Relaxed crystal structures

RuSi15C16 (P3m1), relaxed in r2SCANh:
{"group": "P3m1", "cell": {"a": 6.175, "c": 10.123}, "sites": [["Ru", "1a", 0, 0, -0.0043], ["Si", "3d", 0.5006, 0.4994, 0.002], ["Si", "1a", 0, 0, 0.5], ["Si", "3d", 0.5003, 0.4997, 0.4996], ["C", "1a", 0, 0, 0.1965], ["C", "3d", 0.4999, 0.5001, 0.1888], ["C", "1a", 0, 0, 0.6896], ["C", "3d", 0.5008, 0.4992, 0.6865], ["Si", "1c", "2/3", "1/3", 0.2504], ["Si", "3d", 0.1667, 0.8333, 0.2513], ["Si", "1c", "2/3", "1/3", 0.75], ["Si", "3d", 0.1683, 0.8317, 0.7477], ["C", "1c", "2/3", "1/3", 0.4375], ["C", "3d", 0.1671, 0.8329, 0.4392], ["C", "1c", "2/3", "1/3", 0.9385], ["C", "3d", 0.1746, 0.8254, 0.9342]]}

TiSi15C16 (P3m1), relaxed in r2SCANh:
{"group": "P3m1", "cell": {"a": 6.18, "c": 10.11}, "sites": [["Ti", "1a", 0, 0, -0.0022], ["Si", "3d", 0.4996, 0.5004, 0], ["Si", "1a", 0, 0, 0.5001], ["Si", "3d", 0.5002, 0.4998, 0.5001], ["C", "1a", 0, 0, 0.1975], ["C", "3d", 0.4998, 0.5002, 0.1885], ["C", "1a", 0, 0, 0.6894], ["C", "3d", 0.5006, 0.4994, 0.6872], ["Si", "1c", "2/3", "1/3", 0.2499], ["Si", "3d", 0.1671, 0.8329, 0.2517], ["Si", "1c", "2/3", "1/3", 0.7499], ["Si", "3d", 0.1681, 0.8319, 0.7487], ["C", "1c", "2/3", "1/3", 0.4376], ["C", "3d", 0.1672, 0.8328, 0.4395], ["C", "1c", "2/3", "1/3", 0.9383], ["C", "3d", 0.175, 0.825, 0.934]]}

Si15BC16 (P3m1), relaxed in r2SCANh:
{"group": "P3m1", "cell": {"a": 6.097, "c": 10.024}, "sites": [["B", "1a", 0, 0, 0.0049], ["Si", "3d", 0.5001, 0.4999, 0.0006], ["Si", "1a", 0, 0, 0.4998], ["Si", "3d", 0.4995, 0.5005, 0.5001], ["C", "1a", 0, 0, 0.1755], ["C", "3d", 0.5004, 0.4996, 0.1876], ["C", "1a", 0, 0, 0.6868], ["C", "3d", 0.4993, 0.5007, 0.6887], ["Si", "1c", "2/3", "1/3", 0.2505], ["Si", "3d", 0.1648, 0.8352, 0.2468], ["Si", "1c", "2/3", "1/3", 0.7501], ["Si", "3d", 0.1649, 0.8351, 0.754], ["C", "1c", "2/3", "1/3", 0.4385], ["C", "3d", 0.1662, 0.8338, 0.436], ["C", "1c", "2/3", "1/3", 0.9371], ["C", "3d", 0.1579, 0.8421, 0.9418]]}

GeSi11C12 (P31m), relaxed in r2SCANh:
{"group": "P31m", "cell": {"a": 5.338, "c": 10.119}, "sites": [["Ge", "1a", 0, 0, 0.0003], ["Si", "2b", "1/3", "2/3", -0.0006], ["C", "1a", 0, 0, 0.1944], ["C", "2b", "1/3", "2/3", 0.1877], ["Si", "3c", 0.3345, 0, 0.2512], ["C", "3c", 0.334, 0, 0.4385], ["Si", "1a", 0, 0, 0.5002], ["Si", "2b", "1/3", "2/3", 0.5], ["C", "1a", 0, 0, 0.6886], ["C", "2b", "1/3", "2/3", 0.6866], ["Si", "3c", 0.3352, 0, 0.7487], ["C", "3c", 0.3444, 0, 0.9355]]}

Si16C15N (Cm), relaxed in r2SCANh:
{"group": "Cm", "cell": {"a": 10.623, "b": 12.313, "c": 10.075, "beta": 89.81}, "sites": [["Si", "2a", 0, 0, -0.002], ["Si", "4b", 0.0014, 0.2514, 0.0019], ["Si", "2a", 0.0019, 0.5, 0.0008], ["Si", "4b", 0.2523, 0.1256, -0.0014], ["Si", "4b", 0.2521, 0.3751, -0.0012], ["C", "2a", -0.0066, 0, 0.1813], ["N", "4b", -0.0049, 0.2621, 0.1806], ["C", "2a", 0.0035, 0.5, 0.1879], ["C", "4b", 0.2571, 0.1276, 0.1832], ["C", "4b", 0.252, 0.3731, 0.1865], ["Si", "4b", 0.1077, 0.0922, 0.266], ["Si", "4b", 0.0837, 0.3743, 0.2465], ["Si", "2a", 0.3305, 0, 0.2512], ["Si", "4b", 0.338, 0.2492, 0.2465], ["Si", "2a", 0.3329, 0.5, 0.2489], ["C", "4b", 0.0865, 0.1254, 0.4434], ["C", "4b", 0.0861, 0.374, 0.4344], ["C", "2a", 0.3375, 0, 0.4392], ["C", "4b", 0.3379, 0.2496, 0.4347], ["C", "2a", 0.3366, 0.5, 0.4373], ["Si", "2a", 0.0029, 0, 0.5046], ["Si", "4b", 0.0033, 0.2505, 0.4993], ["Si", "2a", 0.0039, 0.5, 0.4981], ["Si", "4b", 0.2546, 0.1247, 0.502], ["Si", "4b", 0.2532, 0.3744, 0.4973], ["C", "2a", 0.0023, 0, 0.6912], ["C", "4b", 0.0028, 0.2504, 0.6874], ["C", "2a", 0.004, 0.5, 0.6869], ["C", "4b", 0.2533, 0.1253, 0.6893], ["C", "4b", 0.2526, 0.3745, 0.6859], ["Si", "4b", 0.0856, 0.1259, 0.7512], ["Si", "4b", 0.086, 0.3749, 0.7495], ["Si", "2a", 0.3369, 0, 0.7499], ["Si", "4b", 0.3365, 0.2504, 0.7498], ["Si", "2a", 0.3345, 0.5, 0.7487], ["C", "4b", 0.0846, 0.1261, 0.9401], ["C", "4b", 0.0852, 0.3748, 0.938], ["C", "2a", 0.3354, 0, 0.937], ["C", "4b", 0.3361, 0.2506, 0.9374], ["C", "2a", 0.3337, 0.5, 0.9355]]}

Si16C15N (Cm), relaxed in HSEsol:
{"group": "Cm", "cell": {"a": 10.59, "b": 12.27, "c": 10.038, "beta": 89.84}, "sites": [["Si", "2a", 0, 0, -0.002], ["Si", "4b", 0.0015, 0.2512, 0.0024], ["Si", "2a", 0.0019, 0.5, 0.0012], ["Si", "4b", 0.2525, 0.1255, -0.0012], ["Si", "4b", 0.2521, 0.3751, -0.0009], ["C", "2a", -0.0068, 0, 0.1815], ["N", "4b", -0.0042, 0.2612, 0.1814], ["C", "2a", 0.0035, 0.5, 0.1884], ["C", "4b", 0.2572, 0.1275, 0.1836], ["C", "4b", 0.252, 0.373, 0.1869], ["Si", "4b", 0.1069, 0.093, 0.2658], ["Si", "4b", 0.0838, 0.3741, 0.247], ["Si", "2a", 0.3308, 0, 0.2514], ["Si", "4b", 0.3382, 0.2494, 0.247], ["Si", "2a", 0.3326, 0.5, 0.2494], ["C", "4b", 0.0863, 0.1255, 0.4436], ["C", "4b", 0.086, 0.374, 0.4349], ["C", "2a", 0.3373, 0, 0.4393], ["C", "4b", 0.3378, 0.2495, 0.4351], ["C", "2a", 0.3365, 0.5, 0.4377], ["Si", "2a", 0.0029, 0, 0.5047], ["Si", "4b", 0.0031, 0.2505, 0.4998], ["Si", "2a", 0.0039, 0.5, 0.4984], ["Si", "4b", 0.2543, 0.1247, 0.502], ["Si", "4b", 0.2531, 0.3743, 0.4976], ["C", "2a", 0.0023, 0, 0.6915], ["C", "4b", 0.0027, 0.2504, 0.6879], ["C", "2a", 0.004, 0.5, 0.6872], ["C", "4b", 0.2532, 0.1253, 0.6896], ["C", "4b", 0.2525, 0.3744, 0.6863], ["Si", "4b", 0.0856, 0.1259, 0.7515], ["Si", "4b", 0.0859, 0.3749, 0.7499], ["Si", "2a", 0.3368, 0, 0.75], ["Si", "4b", 0.3365, 0.2504, 0.7502], ["Si", "2a", 0.3343, 0.5, 0.7489], ["C", "4b", 0.0847, 0.1261, 0.9403], ["C", "4b", 0.0852, 0.3748, 0.9386], ["C", "2a", 0.3355, 0, 0.9372], ["C", "4b", 0.3361, 0.2507, 0.9379], ["C", "2a", 0.3336, 0.5, 0.9358]]}

Si16C15N (Pm), relaxed in r2SCANh:
{"group": "Pm", "cell": {"a": 5.315, "b": 24.649, "c": 5.039, "beta": 89.65}, "sites": [["Si", "1a", 0.0037, 0, 0.027], ["Si", "2c", 0.0003, 0.1267, 0.0119], ["Si", "2c", -0.0031, 0.2507, 0.0015], ["Si", "2c", -0.0039, 0.3754, 0.002], ["Si", "1b", -0.004, 0.5, 0.002], ["Si", "2c", 0.5092, 0.0629, 0.0161], ["Si", "2c", 0.4992, 0.188, 0.0013], ["Si", "2c", 0.4963, 0.313, 0.0019], ["Si", "2c", 0.496, 0.4377, 0.002], ["C", "1a", -0.0065, 0, 0.3901], ["N", "2c", -0.0181, 0.1341, 0.3672], ["C", "2c", -0.0043, 0.2512, 0.378], ["C", "2c", -0.004, 0.3756, 0.3778], ["C", "1b", -0.0038, 0.5, 0.3778], ["C", "2c", 0.522, 0.0648, 0.3842], ["C", "2c", 0.4927, 0.188, 0.3783], ["C", "2c", 0.4957, 0.3132, 0.3777], ["C", "2c", 0.4962, 0.4377, 0.3778], ["Si", "2c", 0.221, 0.0462, 0.5526], ["Si", "2c", 0.1597, 0.1886, 0.4998], ["Si", "2c", 0.1619, 0.3134, 0.5019], ["Si", "2c", 0.1625, 0.4378, 0.5019], ["Si", "1a", 0.6627, 0, 0.5213], ["Si", "2c", 0.6726, 0.1272, 0.5035], ["Si", "2c", 0.6607, 0.2508, 0.5014], ["Si", "2c", 0.6624, 0.3754, 0.5019], ["Si", "1b", 0.6626, 0.5, 0.5019], ["C", "2c", 0.1711, 0.0636, 0.9078], ["C", "2c", 0.1648, 0.1879, 0.8762], ["C", "2c", 0.1633, 0.3131, 0.8777], ["C", "2c", 0.1629, 0.4377, 0.8778], ["C", "1a", 0.6746, 0, 0.8937], ["C", "2c", 0.6722, 0.1259, 0.8793], ["C", "2c", 0.6637, 0.2507, 0.8777], ["C", "2c", 0.663, 0.3754, 0.8778], ["C", "1b", 0.6629, 0.5, 0.8778]]}

Si16BC15 (Pm), no spin, relaxed in r2SCANh:
{"group": "Pm", "cell": {"a": 5.364, "b": 6.124, "c": 10.16, "beta": 90.11}, "sites": [["Si", "1a", 0, 0, 0], ["Si", "1a", 0.002, 0, 0.4945], ["Si", "1a", 0.3339, 0, 0.2492], ["Si", "1a", 0.3395, 0, 0.7533], ["Si", "1b", 0.3288, 0.5, 0.7509], ["Si", "1b", 0.3325, 0.5, 0.2511], ["Si", "1b", 0.9992, 0.5, 0.4986], ["Si", "1b", 0.9996, 0.5, 0.0019], ["Si", "2c", 0.4977, 0.2508, 0.0024], ["Si", "2c", 0.5007, 0.2495, 0.4996], ["Si", "2c", 0.821, 0.254, 0.7553], ["Si", "2c", 0.8318, 0.2508, 0.249], ["B", "1a", 0.0053, 0, 0.6851], ["C", "1a", 0.3349, 0, 0.9407], ["C", "1a", 0.336, 0, 0.4347], ["C", "1a", 1, 0, 0.1872], ["C", "1b", 0.0013, 0.5, 0.1877], ["C", "1b", 0.3298, 0.5, 0.9379], ["C", "1b", 0.332, 0.5, 0.4383], ["C", "1b", 0.9999, 0.5, 0.6867], ["C", "2c", 0.4993, 0.2511, 0.188], ["C", "2c", 0.4991, 0.2537, 0.6878], ["C", "2c", 0.8285, 0.2522, 0.9405], ["C", "2c", 0.831, 0.2519, 0.4348]]}

Si15C16P (Pm), relaxed in r2SCANh:
{"group": "Pm", "cell": {"a": 5.301, "b": 6.132, "c": 10.056, "beta": 90.03}, "sites": [["Si", "1a", 0, 0, 0], ["Si", "1a", 0.0014, 0, 0.4988], ["Si", "1a", 0.3317, 0, 0.7488], ["Si", "1a", 0.3344, 0, 0.2498], ["Si", "1b", 0.003, 0.5, 0.0007], ["Si", "1b", 0.3348, 0.5, 0.2501], ["Si", "1b", 0.9994, 0.5, 0.5003], ["Si", "2c", 0.5014, 0.2504, 0.0007], ["Si", "2c", 0.5027, 0.248, 0.5005], ["Si", "2c", 0.8347, 0.2503, 0.25], ["Si", "2c", 0.8361, 0.2501, 0.7481], ["C", "1a", 0.0008, 0, 0.3119], ["C", "1a", 0.3345, 0, 0.5628], ["C", "1a", 0.3348, 0, 0.0616], ["C", "1a", 0.9978, 0, 0.8127], ["C", "1b", 0.0024, 0.5, 0.3134], ["C", "1b", 0.0121, 0.5, 0.8106], ["C", "1b", 0.3353, 0.5, 0.0626], ["C", "1b", 0.3354, 0.5, 0.5689], ["C", "2c", 0.498, 0.2563, 0.811], ["C", "2c", 0.5007, 0.2507, 0.3134], ["C", "2c", 0.8354, 0.2498, 0.5624], ["C", "2c", 0.8348, 0.2507, 0.0618], ["P", "1b", 0.336, 0.5, 0.7495]]}

Si15BC16 (Cm), relaxed in r2SCANh:
{"group": "Cm", "cell": {"a": 10.644, "b": 12.208, "c": 10.034, "beta": 90.5}, "sites": [["Si", "2a", -0.008, 0, 0.006], ["B", "4b", -0.011, 0.28, 0.0136], ["Si", "2a", 0.0178, 0.5, 0.0005], ["Si", "4b", 0.2664, 0.1178, -0.0031], ["Si", "4b", 0.258, 0.3688, 0.0009], ["C", "2a", 0.004, 0, 0.1881], ["C", "4b", 0.0056, 0.2535, 0.1723], ["C", "2a", 0.0098, 0.5, 0.1877], ["C", "4b", 0.2576, 0.1242, 0.1838], ["C", "4b", 0.2579, 0.3744, 0.1875], ["Si", "4b", 0.0904, 0.1274, 0.2402], ["Si", "4b", 0.0921, 0.3742, 0.2478], ["Si", "2a", 0.3424, 0, 0.2478], ["Si", "4b", 0.3423, 0.2496, 0.2461], ["Si", "2a", 0.3386, 0.5, 0.2502], ["C", "4b", 0.0929, 0.1261, 0.4301], ["C", "4b", 0.0928, 0.374, 0.4364], ["C", "2a", 0.3442, 0, 0.435], ["C", "4b", 0.3442, 0.2502, 0.4347], ["C", "2a", 0.3399, 0.5, 0.4364], ["Si", "2a", 0.0082, 0, 0.4904], ["Si", "4b", 0.0103, 0.249, 0.4986], ["Si", "2a", 0.011, 0.5, 0.4988], ["Si", "4b", 0.2606, 0.1252, 0.4952], ["Si", "4b", 0.2592, 0.3738, 0.4996], ["C", "2a", 0.0066, 0, 0.6751], ["C", "4b", 0.0122, 0.2469, 0.6883], ["C", "2a", 0.0135, 0.5, 0.6876], ["C", "4b", 0.2632, 0.1249, 0.683], ["C", "4b", 0.2596, 0.3733, 0.6895], ["Si", "4b", 0.0964, 0.1182, 0.742], ["Si", "4b", 0.0931, 0.3719, 0.7524], ["Si", "2a", 0.3476, 0, 0.7468], ["Si", "4b", 0.3472, 0.2492, 0.7512], ["Si", "2a", 0.3425, 0.5, 0.7469], ["C", "4b", 0.1141, 0.0737, 0.9189], ["C", "4b", 0.0889, 0.3638, 0.9425], ["C", "2a", 0.3585, 0, 0.9355], ["C", "4b", 0.3535, 0.2463, 0.9416], ["C", "2a", 0.3326, 0.5, 0.9358]]}

Si16C15O (Pm), relaxed in r2SCANh:
{"group": "Pm", "cell": {"a": 5.38, "b": 6.097, "c": 10.154, "beta": 88.68}, "sites": [["Si", "1a", -0.0107, 0, -0.0269], ["Si", "1b", 0.008, 0.5, -0.008], ["Si", "2c", 0.5042, 0.2502, -0.0128], ["O", "1a", -0.0783, 0, 0.1331], ["C", "1b", 0.0242, 0.5, 0.1804], ["C", "2c", 0.5189, 0.2556, 0.1743], ["Si", "2c", 0.2017, 0.242, 0.2497], ["Si", "1a", 0.6644, 0, 0.2299], ["Si", "1b", 0.6917, 0.5, 0.2383], ["C", "2c", 0.1935, 0.2538, 0.4338], ["C", "1a", 0.694, 0, 0.419], ["C", "1b", 0.6928, 0.5, 0.4259], ["Si", "1a", 0.0226, 0, 0.4875], ["Si", "1b", 0.0209, 0.5, 0.4923], ["Si", "2c", 0.5234, 0.2518, 0.4883], ["C", "1a", 0.0102, 0, 0.676], ["C", "1b", 0.0108, 0.5, 0.6786], ["C", "2c", 0.5131, 0.2509, 0.6749], ["Si", "2c", 0.1782, 0.2503, 0.7375], ["Si", "1a", 0.6741, 0, 0.7345], ["Si", "1b", 0.6791, 0.5, 0.7393], ["C", "2c", 0.1727, 0.249, 0.9265], ["C", "1a", 0.664, 0, 0.9177], ["C", "1b", 0.6751, 0.5, 0.9267]]}
